Relaxed structures: In0.3125Ga0.6875As0.75Sb0.25/In0.1875Al0.8125As0.6875Sb0.3125 on InP(001)

Each layer is strained to the substrate's lattice, and an alloy is one quasirandom cell.

A superlattice of the two layers (Al20As36Ga15In13Sb12), relaxed in r2SCAN:
96
Lattice="8.3226 0 0 0 8.3226 0 0 0 35.4515" pbc="T T T"
Ga 4.169 0.014 0.552
Ga 4.073 4.133 0.644
In 8.293 8.309 0.65
Ga 0.099 4.171 0.662
As 2.212 0.032 2.007
As 2.099 4.127 2.091
As 6.087 8.262 2.1
Sb 6.229 4.22 2.151
In 2.209 6.285 3.575
In 2.132 2.029 3.686
Ga 6.086 6.367 3.653
In 6.197 1.959 3.76
Sb 8.242 6.401 5.122
As 0.021 1.896 5.24
As 4.222 6.303 5.266
As 4.146 2.05 5.371
In 8.308 4.089 6.609
Ga 4.177 4.196 6.598
Ga 0.002 0.048 6.844
Ga 4.162 0 6.786
As 2.09 0.009 8.208
As 6.234 0.019 8.223
Sb 2.177 4.178 8.255
Sb 6.144 4.164 8.277
Ga 2.119 1.976 9.704
Ga 6.203 1.984 9.717
Ga 2.103 6.37 9.695
Ga 6.215 6.358 9.705
As 8.319 2.107 11.039
As 0.006 6.235 11.022
As 4.163 1.997 11.127
As 4.15 6.335 11.115
Ga 0.049 4.184 12.398
Ga 4.107 4.162 12.359
Ga 4.164 0.007 12.614
In 8.292 8.317 12.626
As 2.104 4.154 13.764
Sb 6.205 4.236 13.927
As 2.177 0.031 14.031
As 6.117 8.264 14.128
In 2.187 6.168 15.435
In 2.117 2.183 15.512
Ga 6.092 6.288 15.569
In 6.2 2.062 15.662
Sb 8.253 6.135 17.025
As 0.045 2.216 17.118
As 4.19 6.213 17.144
As 4.105 2.111 17.228
Al 4.068 8.312 18.498
In 0.116 0.076 18.583
Al 4.164 4.169 18.589
Al 8.317 4.087 18.684
As 6.205 4.126 20.03
As 2.118 4.156 20.019
Sb 6.146 0.021 20.102
As 2.219 8.321 20.11
Al 2.152 2.093 21.446
Al 2.123 6.221 21.422
Al 6.221 6.113 21.485
Al 6.189 2.197 21.572
As 0.023 6.145 22.744
As 0.045 2.168 22.779
As 4.157 6.226 22.865
As 4.129 2.081 22.976
Al 0.095 4.173 24.204
Al 4.07 4.201 24.266
Al 4.169 8.263 24.328
In 8.312 8.303 24.268
Sb 6.256 4.17 25.744
As 2.066 4.284 25.65
As 2.157 8.196 25.751
As 6.165 8.272 25.826
In 2.123 2.116 27.119
Al 6.205 1.977 27.217
Al 2.017 6.199 27.203
Al 6.319 6.3 27.325
As 0.044 6.14 28.705
Sb 8.272 2.158 28.79
Sb 4.125 6.231 28.816
Sb 4.215 2.077 28.915
In 0.103 8.206 30.318
Al 0.003 4.273 30.353
Al 4.043 8.29 30.447
Al 4.171 4.188 30.47
As 2.066 4.181 31.797
As 6.268 4.21 31.806
As 2.136 8.307 31.965
Sb 6.193 8.292 31.951
Al 2.076 2.126 33.238
Al 6.26 2.237 33.297
Al 2.107 6.199 33.26
Al 6.231 6.097 33.38
As 4.155 2.127 34.631
As 0.018 2.194 34.636
As 0.043 6.125 34.629
As 4.131 6.186 34.698
